Relaxed structures from a DFT study of the Ir adatom on Si-terminated MnP-type IrSi(011)

They can include metastable forms and reference structures, such as a clean host or a free molecule. Learned potentials proposed many of the starting structures, and made any amorphous part.

The clean face (12 Ir and 14 Si atoms), relaxed in r2SCAN with the first 10 atoms held:
26
Lattice="5.5417 0 0 0 7.0635 0 0 0 24" pbc="T T F"
Si 1.765 1.842 6.5
Si 1.006 5.373 6.5
Si 3.777 3.294 7.579
Si 4.536 6.826 7.579
Ir 0.008 1.8 8.354
Ir 2.763 5.332 8.354
Ir 2.779 1.302 8.613
Ir 5.534 4.834 8.613
Si 1.765 3.34 9.388
Si 1.006 6.872 9.388
Si 4.527 1.284 10.525
Si 3.786 4.816 10.525
Ir 5.528 3.303 11.267
Ir 2.785 6.835 11.267
Ir 2.758 2.828 11.474
Ir 0.013 6.359 11.474
Si 1.02 1.324 12.307
Si 1.751 4.855 12.307
Si 4.485 2.947 13.457
Si 3.828 6.479 13.457
Ir 2.71 1.466 14.149
Ir 0.061 4.998 14.149
Ir 5.513 0.931 14.367
Ir 2.8 4.463 14.367
Si 1.002 2.968 14.918
Si 1.768 6.5 14.918

A slab (48 Ir and 56 Si atoms), relaxed in r2SCAN with the first 40 atoms held:
104
Lattice="11.0834 -7.0635 0 11.0834 7.0635 0 0 0 24" pbc="T T F"
Si 12.848 -5.222 6.5
Si 6.547 -1.69 6.5
Si 12.089 -1.69 6.5
Si 17.631 -1.69 6.5
Si 7.307 1.842 6.5
Si 12.848 1.842 6.5
Si 18.39 1.842 6.5
Si 12.089 5.373 6.5
Si 9.318 -3.769 7.579
Si 14.86 -3.769 7.579
Si 4.536 -0.238 7.579
Si 10.078 -0.238 7.579
Si 15.619 -0.238 7.579
Si 21.161 -0.238 7.579
Si 9.318 3.294 7.579
Si 14.86 3.294 7.579
Ir 11.091 -5.263 8.354
Ir 2.763 -1.732 8.354
Ir 8.305 -1.732 8.354
Ir 13.847 -1.732 8.354
Ir 19.388 -1.732 8.354
Ir 5.549 1.8 8.354
Ir 11.091 1.8 8.354
Ir 16.633 1.8 8.354
Ir 5.534 -2.229 8.613
Ir 11.076 -2.229 8.613
Ir 16.617 -2.229 8.613
Ir 2.779 1.302 8.613
Ir 8.32 1.302 8.613
Ir 13.862 1.302 8.613
Ir 19.404 1.302 8.613
Ir 11.076 4.834 8.613
Si 7.307 -3.723 9.388
Si 12.848 -3.723 9.388
Si 1.006 -0.192 9.388
Si 6.547 -0.192 9.388
Si 12.089 -0.192 9.388
Si 17.631 -0.192 9.388
Si 7.307 3.34 9.388
Si 12.848 3.34 9.388
Si 10.068 -5.775 10.526
Si 3.786 -2.243 10.526
Si 9.327 -2.243 10.526
Si 14.869 -2.243 10.526
Si 4.527 1.288 10.526
Si 10.068 1.288 10.526
Si 15.61 1.288 10.526
Si 9.327 4.82 10.526
Ir 11.069 -3.756 11.269
Ir 2.785 -0.224 11.269
Ir 8.327 -0.224 11.269
Ir 13.869 -0.224 11.269
Ir 19.41 -0.224 11.269
Ir 5.527 3.308 11.269
Ir 11.069 3.308 11.269
Ir 16.611 3.308 11.269
Ir 8.299 -4.231 11.476
Ir 13.841 -4.231 11.476
Ir 5.555 -0.699 11.476
Ir 11.096 -0.699 11.476
Ir 16.638 -0.699 11.476
Ir 8.299 2.833 11.476
Ir 13.841 2.833 11.476
Ir 11.096 6.364 11.476
Si 12.103 -5.735 12.309
Si 7.293 -2.203 12.309
Si 12.834 -2.203 12.309
Si 18.376 -2.203 12.309
Si 6.561 1.329 12.309
Si 12.103 1.329 12.309
Si 17.645 1.329 12.309
Si 12.834 4.86 12.309
Si 10.027 -4.106 13.459
Si 15.568 -4.106 13.459
Si 3.828 -0.574 13.459
Si 9.369 -0.574 13.459
Si 14.911 -0.574 13.459
Si 20.453 -0.574 13.459
Si 10.027 2.958 13.459
Si 15.568 2.958 13.459
Ir 5.603 -2.055 14.154
Ir 11.145 -2.055 14.154
Ir 16.686 -2.055 14.154
Ir 2.709 1.477 14.154
Ir 8.251 1.477 14.154
Ir 13.793 1.477 14.154
Ir 19.334 1.477 14.154
Ir 11.145 5.008 14.154
Ir 11.053 -6.122 14.37
Ir 8.342 -2.59 14.37
Ir 13.884 -2.59 14.37
Ir 5.512 0.942 14.37
Ir 11.053 0.942 14.37
Ir 16.595 0.942 14.37
Ir 8.342 4.474 14.37
Ir 13.884 4.474 14.37
Si 6.545 -4.085 14.92
Si 12.086 -4.085 14.92
Si 1.768 -0.553 14.92
Si 7.31 -0.553 14.92
Si 12.851 -0.553 14.92
Si 18.393 -0.553 14.92
Si 6.545 2.979 14.92
Si 12.086 2.979 14.92

A slab (49 Ir and 56 Si atoms), relaxed in r2SCAN with the first 40 atoms held:
105
Lattice="11.0834 -7.0635 0 11.0834 7.0635 0 0 0 24" pbc="T T F"
Si 12.848 -5.222 6.5
Si 6.547 -1.69 6.5
Si 12.089 -1.69 6.5
Si 17.631 -1.69 6.5
Si 7.307 1.842 6.5
Si 12.848 1.842 6.5
Si 18.39 1.842 6.5
Si 12.089 5.373 6.5
Si 9.318 -3.769 7.579
Si 14.86 -3.769 7.579
Si 4.536 -0.238 7.579
Si 10.078 -0.238 7.579
Si 15.619 -0.238 7.579
Si 21.161 -0.238 7.579
Si 9.318 3.294 7.579
Si 14.86 3.294 7.579
Ir 11.091 -5.263 8.354
Ir 2.763 -1.732 8.354
Ir 8.305 -1.732 8.354
Ir 13.847 -1.732 8.354
Ir 19.388 -1.732 8.354
Ir 5.549 1.8 8.354
Ir 11.091 1.8 8.354
Ir 16.633 1.8 8.354
Ir 5.534 -2.229 8.613
Ir 11.076 -2.229 8.613
Ir 16.617 -2.229 8.613
Ir 2.779 1.302 8.613
Ir 8.32 1.302 8.613
Ir 13.862 1.302 8.613
Ir 19.404 1.302 8.613
Ir 11.076 4.834 8.613
Si 7.307 -3.723 9.388
Si 12.848 -3.723 9.388
Si 1.006 -0.192 9.388
Si 6.547 -0.192 9.388
Si 12.089 -0.192 9.388
Si 17.631 -0.192 9.388
Si 7.307 3.34 9.388
Si 12.848 3.34 9.388
Si 10.067 -5.792 10.5
Si 3.788 -2.226 10.53
Si 9.326 -2.231 10.513
Si 14.858 -2.234 10.529
Si 4.527 1.288 10.525
Si 10.072 1.295 10.529
Si 15.604 1.296 10.523
Si 9.332 4.827 10.526
Ir 11.069 -3.757 11.228
Ir 2.792 -0.205 11.306
Ir 8.337 -0.229 11.293
Ir 13.87 -0.214 11.277
Ir 19.408 -0.219 11.279
Ir 5.528 3.312 11.256
Ir 11.071 3.319 11.276
Ir 16.614 3.309 11.278
Ir 8.295 -4.251 11.48
Ir 13.837 -4.209 11.486
Ir 5.567 -0.696 11.49
Ir 11.102 -0.701 11.498
Ir 16.637 -0.697 11.474
Ir 8.303 2.838 11.478
Ir 13.842 2.845 11.481
Ir 11.104 6.4 11.512
Si 12.111 -5.698 12.325
Si 7.31 -2.212 12.334
Si 12.794 -2.204 12.338
Si 18.367 -2.205 12.304
Si 6.567 1.337 12.301
Si 12.114 1.335 12.313
Si 17.623 1.325 12.311
Si 12.85 4.866 12.317
Si 9.973 -4.074 13.29
Si 15.572 -4.112 13.431
Si 20.429 -0.62 13.429
Si 3.844 -0.601 13.476
Si 9.375 -0.57 13.465
Si 14.918 -0.549 13.456
Si 10.037 2.949 13.464
Si 15.582 2.956 13.471
Ir 16.678 -2.051 14.147
Ir 2.69 1.46 14.138
Ir 8.255 1.478 14.15
Ir 11.154 4.993 14.143
Ir 5.639 -2.057 14.159
Ir 19.372 1.446 14.223
Ir 13.805 1.477 14.175
Ir 10.991 -6.224 14.344
Ir 11.09 -2.023 14.271
Ir 13.89 -2.596 14.363
Ir 5.511 0.94 14.356
Ir 11.065 0.939 14.368
Ir 16.622 0.946 14.393
Ir 8.338 4.46 14.365
Ir 13.898 4.467 14.384
Ir 8.348 -2.555 14.51
Si 1.762 -0.564 14.923
Si 12.862 -0.562 14.937
Si 6.528 2.978 14.918
Si 12.081 2.974 14.93
Si 6.546 -4.086 14.98
Si 18.394 -0.58 14.954
Si 7.312 -0.518 14.959
Si 12.462 -4.137 15.38
Ir 10.248 -4.139 15.611

A slab (49 Ir and 56 Si atoms), relaxed in r2SCAN with the first 40 atoms held:
105
Lattice="11.0834 -7.0635 0 11.0834 7.0635 0 0 0 24" pbc="T T F"
Si 12.848 -5.222 6.5
Si 6.547 -1.69 6.5
Si 12.089 -1.69 6.5
Si 17.631 -1.69 6.5
Si 7.307 1.842 6.5
Si 12.848 1.842 6.5
Si 18.39 1.842 6.5
Si 12.089 5.373 6.5
Si 9.318 -3.769 7.579
Si 14.86 -3.769 7.579
Si 4.536 -0.238 7.579
Si 10.078 -0.238 7.579
Si 15.619 -0.238 7.579
Si 21.161 -0.238 7.579
Si 9.318 3.294 7.579
Si 14.86 3.294 7.579
Ir 11.091 -5.263 8.354
Ir 2.763 -1.732 8.354
Ir 8.305 -1.732 8.354
Ir 13.847 -1.732 8.354
Ir 19.388 -1.732 8.354
Ir 5.549 1.8 8.354
Ir 11.091 1.8 8.354
Ir 16.633 1.8 8.354
Ir 5.534 -2.229 8.613
Ir 11.076 -2.229 8.613
Ir 16.617 -2.229 8.613
Ir 2.779 1.302 8.613
Ir 8.32 1.302 8.613
Ir 13.862 1.302 8.613
Ir 19.404 1.302 8.613
Ir 11.076 4.834 8.613
Si 7.307 -3.723 9.388
Si 12.848 -3.723 9.388
Si 1.006 -0.192 9.388
Si 6.547 -0.192 9.388
Si 12.089 -0.192 9.388
Si 17.631 -0.192 9.388
Si 7.307 3.34 9.388
Si 12.848 3.34 9.388
Si 10.077 -5.771 10.536
Si 3.781 -2.251 10.529
Si 9.322 -2.267 10.513
Si 14.893 -2.252 10.506
Si 4.527 1.277 10.524
Si 10.074 1.289 10.518
Si 15.62 1.292 10.521
Si 9.335 4.818 10.529
Ir 8.313 -0.236 11.219
Ir 13.869 -0.218 11.224
Ir 11.07 -3.746 11.317
Ir 2.781 -0.232 11.277
Ir 19.415 -0.228 11.281
Ir 5.54 3.295 11.261
Ir 11.075 3.303 11.283
Ir 16.609 3.308 11.286
Ir 8.299 -4.245 11.483
Ir 13.854 -4.239 11.488
Ir 5.544 -0.704 11.473
Ir 11.079 -0.691 11.454
Ir 16.638 -0.703 11.468
Ir 8.309 2.817 11.476
Ir 13.844 2.813 11.485
Ir 11.104 6.37 11.485
Si 12.853 -2.175 12.204
Si 7.284 -2.206 12.276
Si 18.38 -2.212 12.299
Si 6.577 1.311 12.302
Si 12.129 1.305 12.316
Si 17.641 1.316 12.307
Si 12.833 4.848 12.306
Si 12.108 -5.748 12.352
Si 15.583 -4.167 13.439
Si 9.35 -0.606 13.391
Si 14.871 -0.627 13.447
Si 10.039 -4.191 13.482
Si 3.82 -0.612 13.465
Si 20.466 -0.608 13.47
Si 10.028 2.914 13.461
Si 15.548 2.901 13.47
Ir 11.119 -2.131 13.929
Ir 5.598 -2.104 14.123
Ir 16.69 -2.095 14.108
Ir 13.86 -2.694 14.224
Ir 2.702 1.431 14.174
Ir 8.26 1.433 14.165
Ir 13.788 1.406 14.21
Ir 19.326 1.43 14.159
Ir 11.148 4.963 14.151
Ir 8.334 -2.635 14.318
Ir 11.05 0.876 14.348
Ir 11.053 -6.143 14.428
Ir 5.521 0.898 14.359
Ir 16.582 0.889 14.357
Ir 8.344 4.432 14.357
Ir 13.876 4.425 14.361
Si 6.536 -4.131 14.911
Si 1.775 -0.6 14.94
Si 7.319 -0.608 14.907
Si 18.39 -0.602 14.919
Si 6.544 2.942 14.914
Si 12.082 2.915 14.936
Si 12.873 -0.647 15.04
Si 12.132 -4.117 15.109
Ir 11.924 -2.238 16.416

A slab (49 Ir and 56 Si atoms), relaxed in r2SCAN with the first 40 atoms held:
105
Lattice="11.0834 -7.0635 0 11.0834 7.0635 0 0 0 24" pbc="T T F"
Si 12.848 -5.222 6.5
Si 6.547 -1.69 6.5
Si 12.089 -1.69 6.5
Si 17.631 -1.69 6.5
Si 7.307 1.842 6.5
Si 12.848 1.842 6.5
Si 18.39 1.842 6.5
Si 12.089 5.373 6.5
Si 9.318 -3.769 7.579
Si 14.86 -3.769 7.579
Si 4.536 -0.238 7.579
Si 10.078 -0.238 7.579
Si 15.619 -0.238 7.579
Si 21.161 -0.238 7.579
Si 9.318 3.294 7.579
Si 14.86 3.294 7.579
Ir 11.091 -5.263 8.354
Ir 2.763 -1.732 8.354
Ir 8.305 -1.732 8.354
Ir 13.847 -1.732 8.354
Ir 19.388 -1.732 8.354
Ir 5.549 1.8 8.354
Ir 11.091 1.8 8.354
Ir 16.633 1.8 8.354
Ir 5.534 -2.229 8.613
Ir 11.076 -2.229 8.613
Ir 16.617 -2.229 8.613
Ir 2.779 1.302 8.613
Ir 8.32 1.302 8.613
Ir 13.862 1.302 8.613
Ir 19.404 1.302 8.613
Ir 11.076 4.834 8.613
Si 7.307 -3.723 9.388
Si 12.848 -3.723 9.388
Si 1.006 -0.192 9.388
Si 6.547 -0.192 9.388
Si 12.089 -0.192 9.388
Si 17.631 -0.192 9.388
Si 7.307 3.34 9.388
Si 12.848 3.34 9.388
Si 10.051 -5.775 10.503
Si 3.784 -2.227 10.524
Si 9.321 -2.204 10.523
Si 14.86 -2.215 10.527
Si 4.53 1.297 10.518
Si 10.07 1.298 10.534
Si 15.599 1.304 10.523
Si 9.323 4.845 10.529
Ir 11.074 -3.745 11.176
Ir 2.781 -0.205 11.257
Ir 8.328 -0.196 11.324
Ir 13.87 -0.204 11.302
Ir 19.4 -0.198 11.283
Ir 5.521 3.329 11.254
Ir 11.069 3.325 11.259
Ir 16.616 3.328 11.26
Ir 8.3 -4.222 11.524
Ir 13.846 -4.212 11.486
Ir 5.555 -0.683 11.485
Ir 11.101 -0.688 11.508
Ir 16.634 -0.687 11.49
Ir 8.299 2.866 11.486
Ir 13.841 2.862 11.496
Ir 11.084 6.409 11.53
Si 12.14 -5.694 12.262
Si 7.298 -2.188 12.333
Si 12.813 -2.195 12.341
Si 18.363 -2.184 12.314
Si 17.62 1.347 12.282
Si 6.556 1.36 12.29
Si 12.108 1.35 12.312
Si 12.824 4.887 12.325
Si 10.1 -4.057 13.302
Si 15.568 -4.078 13.435
Si 3.813 -0.541 13.443
Si 15.57 2.986 13.443
Si 9.399 -0.591 13.486
Si 20.428 -0.551 13.459
Si 14.919 -0.546 13.475
Si 10.044 2.982 13.465
Ir 8.253 1.473 14.125
Ir 5.642 -2.014 14.156
Ir 11.168 -2.021 14.241
Ir 16.665 -2.037 14.191
Ir 2.662 1.523 14.178
Ir 13.821 1.491 14.173
Ir 11.16 5.041 14.2
Ir 11.085 -6.142 14.299
Ir 5.498 0.964 14.343
Ir 19.422 1.508 14.335
Ir 13.872 -2.583 14.397
Ir 11.079 0.959 14.371
Ir 16.652 0.969 14.376
Ir 8.34 4.488 14.368
Ir 13.905 4.51 14.379
Ir 8.388 -2.609 14.513
Si 6.491 -4.042 14.942
Si 7.326 -0.527 14.945
Si 6.539 2.986 14.907
Si 12.093 3.002 14.915
Si 18.4 -0.555 14.969
Si 1.792 -0.538 15.006
Si 12.888 -0.522 15.002
Ir 11.976 -4.076 15.464
Si 9.706 -4.269 15.81

A slab (49 Ir and 56 Si atoms), relaxed in r2SCAN with the first 40 atoms held:
105
Lattice="11.0834 -7.0635 0 11.0834 7.0635 0 0 0 24" pbc="T T F"
Si 12.848 -5.222 6.5
Si 6.547 -1.69 6.5
Si 12.089 -1.69 6.5
Si 17.631 -1.69 6.5
Si 7.307 1.842 6.5
Si 12.848 1.842 6.5
Si 18.39 1.842 6.5
Si 12.089 5.373 6.5
Si 9.318 -3.769 7.579
Si 14.86 -3.769 7.579
Si 4.536 -0.238 7.579
Si 10.078 -0.238 7.579
Si 15.619 -0.238 7.579
Si 21.161 -0.238 7.579
Si 9.318 3.294 7.579
Si 14.86 3.294 7.579
Ir 11.091 -5.263 8.354
Ir 2.763 -1.732 8.354
Ir 8.305 -1.732 8.354
Ir 13.847 -1.732 8.354
Ir 19.388 -1.732 8.354
Ir 5.549 1.8 8.354
Ir 11.091 1.8 8.354
Ir 16.633 1.8 8.354
Ir 5.534 -2.229 8.613
Ir 11.076 -2.229 8.613
Ir 16.617 -2.229 8.613
Ir 2.779 1.302 8.613
Ir 8.32 1.302 8.613
Ir 13.862 1.302 8.613
Ir 19.404 1.302 8.613
Ir 11.076 4.834 8.613
Si 7.307 -3.723 9.388
Si 12.848 -3.723 9.388
Si 1.006 -0.192 9.388
Si 6.547 -0.192 9.388
Si 12.089 -0.192 9.388
Si 17.631 -0.192 9.388
Si 7.307 3.34 9.388
Si 12.848 3.34 9.388
Si 10.065 -5.775 10.527
Si 3.791 -2.261 10.514
Si 9.34 -2.248 10.521
Si 14.87 -2.231 10.526
Si 4.529 1.273 10.509
Si 10.067 1.281 10.52
Si 15.608 1.28 10.527
Si 9.316 4.807 10.52
Ir 2.773 -0.233 11.212
Ir 8.314 -0.225 11.246
Ir 5.527 3.3 11.246
Ir 11.089 -3.753 11.287
Ir 13.864 -0.219 11.303
Ir 19.397 -0.233 11.256
Ir 11.067 3.306 11.261
Ir 16.622 3.301 11.261
Ir 8.319 -4.228 11.462
Ir 13.862 -4.235 11.499
Ir 5.54 -0.707 11.471
Ir 11.093 -0.704 11.487
Ir 16.631 -0.708 11.485
Ir 8.3 2.822 11.474
Ir 13.845 2.844 11.481
Ir 11.073 6.346 11.488
Si 12.161 -5.736 12.25
Si 7.302 -2.208 12.282
Si 12.816 -2.214 12.332
Si 18.348 -2.23 12.301
Si 6.558 1.32 12.287
Si 12.106 1.332 12.276
Si 17.659 1.323 12.294
Si 12.825 4.861 12.296
Si 15.573 -4.155 13.431
Si 20.404 -0.696 13.42
Si 3.795 -0.584 13.419
Si 9.368 -0.613 13.414
Si 15.591 2.923 13.442
Si 10.163 -4.181 13.542
Si 14.884 -0.643 13.485
Si 10.019 2.913 13.461
Ir 5.626 -2.09 14.112
Ir 8.233 1.427 14.13
Ir 13.813 1.449 14.099
Ir 19.355 1.419 14.098
Ir 11.073 -6.387 14.171
Ir 16.652 -2.112 14.171
Ir 11.16 -2.027 14.172
Ir 2.667 1.473 14.221
Ir 11.153 4.913 14.159
Ir 8.385 -2.639 14.325
Ir 5.486 0.894 14.335
Ir 11.06 0.884 14.313
Ir 16.602 0.893 14.345
Ir 13.902 4.453 14.335
Ir 13.857 -2.643 14.402
Ir 8.31 4.416 14.363
Si 6.574 -4.132 14.878
Si 7.322 -0.607 14.898
Si 18.385 -0.598 14.912
Si 6.513 2.918 14.932
Si 12.091 2.912 14.9
Si 1.786 -0.622 14.997
Si 12.903 -0.42 15.133
Ir 11.855 -4.288 15.328
Si 12.348 -2.262 16.337

A slab (49 Ir and 56 Si atoms), relaxed in r2SCAN with the first 40 atoms held:
105
Lattice="11.0834 -7.0635 0 11.0834 7.0635 0 0 0 24" pbc="T T F"
Si 12.848 -5.222 6.5
Si 6.547 -1.69 6.5
Si 12.089 -1.69 6.5
Si 17.631 -1.69 6.5
Si 7.307 1.842 6.5
Si 12.848 1.842 6.5
Si 18.39 1.842 6.5
Si 12.089 5.373 6.5
Si 9.318 -3.769 7.579
Si 14.86 -3.769 7.579
Si 4.536 -0.238 7.579
Si 10.078 -0.238 7.579
Si 15.619 -0.238 7.579
Si 21.161 -0.238 7.579
Si 9.318 3.294 7.579
Si 14.86 3.294 7.579
Ir 11.091 -5.263 8.354
Ir 2.763 -1.732 8.354
Ir 8.305 -1.732 8.354
Ir 13.847 -1.732 8.354
Ir 19.388 -1.732 8.354
Ir 5.549 1.8 8.354
Ir 11.091 1.8 8.354
Ir 16.633 1.8 8.354
Ir 5.534 -2.229 8.613
Ir 11.076 -2.229 8.613
Ir 16.617 -2.229 8.613
Ir 2.779 1.302 8.613
Ir 8.32 1.302 8.613
Ir 13.862 1.302 8.613
Ir 19.404 1.302 8.613
Ir 11.076 4.834 8.613
Si 7.307 -3.723 9.388
Si 12.848 -3.723 9.388
Si 1.006 -0.192 9.388
Si 6.547 -0.192 9.388
Si 12.089 -0.192 9.388
Si 17.631 -0.192 9.388
Si 7.307 3.34 9.388
Si 12.848 3.34 9.388
Si 10.071 -5.764 10.527
Si 3.782 -2.252 10.529
Si 9.325 -2.26 10.517
Si 14.882 -2.247 10.513
Si 4.534 1.283 10.524
Si 10.078 1.283 10.524
Si 15.61 1.288 10.524
Si 9.329 4.815 10.522
Ir 8.319 -0.236 11.229
Ir 11.073 3.32 11.25
Ir 11.08 -3.725 11.31
Ir 2.785 -0.225 11.278
Ir 13.865 -0.225 11.259
Ir 19.409 -0.23 11.259
Ir 5.537 3.307 11.274
Ir 16.615 3.305 11.27
Ir 8.297 -4.242 11.494
Ir 13.853 -4.242 11.466
Ir 5.552 -0.702 11.478
Ir 11.087 -0.706 11.478
Ir 16.634 -0.7 11.47
Ir 8.309 2.815 11.481
Ir 13.842 2.811 11.49
Ir 11.095 6.376 11.481
Si 12.11 -5.738 12.302
Si 7.288 -2.204 12.293
Si 12.884 -2.198 12.265
Si 18.376 -2.209 12.283
Si 6.572 1.317 12.316
Si 12.095 1.317 12.341
Si 17.637 1.315 12.31
Si 12.827 4.851 12.287
Si 9.985 -4.213 13.434
Si 15.565 -4.15 13.448
Si 9.347 -0.579 13.398
Si 14.872 -0.602 13.449
Si 20.437 -0.618 13.45
Si 10.047 2.887 13.439
Si 3.836 -0.622 13.455
Si 15.563 2.904 13.456
Ir 11.106 -2.234 13.963
Ir 5.606 -2.099 14.135
Ir 16.669 -2.092 14.113
Ir 2.707 1.428 14.13
Ir 11.14 4.958 14.122
Ir 8.233 1.448 14.178
Ir 13.788 1.417 14.217
Ir 19.314 1.425 14.17
Ir 8.335 4.425 14.332
Ir 13.879 4.421 14.336
Ir 11.048 -6.175 14.362
Ir 8.342 -2.603 14.355
Ir 13.863 -2.618 14.353
Ir 5.504 0.904 14.369
Ir 11.041 0.937 14.423
Ir 16.584 0.898 14.368
Si 12.118 -4.159 14.926
Si 6.539 -4.122 14.925
Si 1.775 -0.612 14.912
Si 7.312 -0.587 14.932
Si 18.384 -0.615 14.922
Si 6.52 2.953 14.926
Si 12.08 2.953 14.949
Si 13.031 -0.57 15.247
Ir 11.044 -1.028 16.134
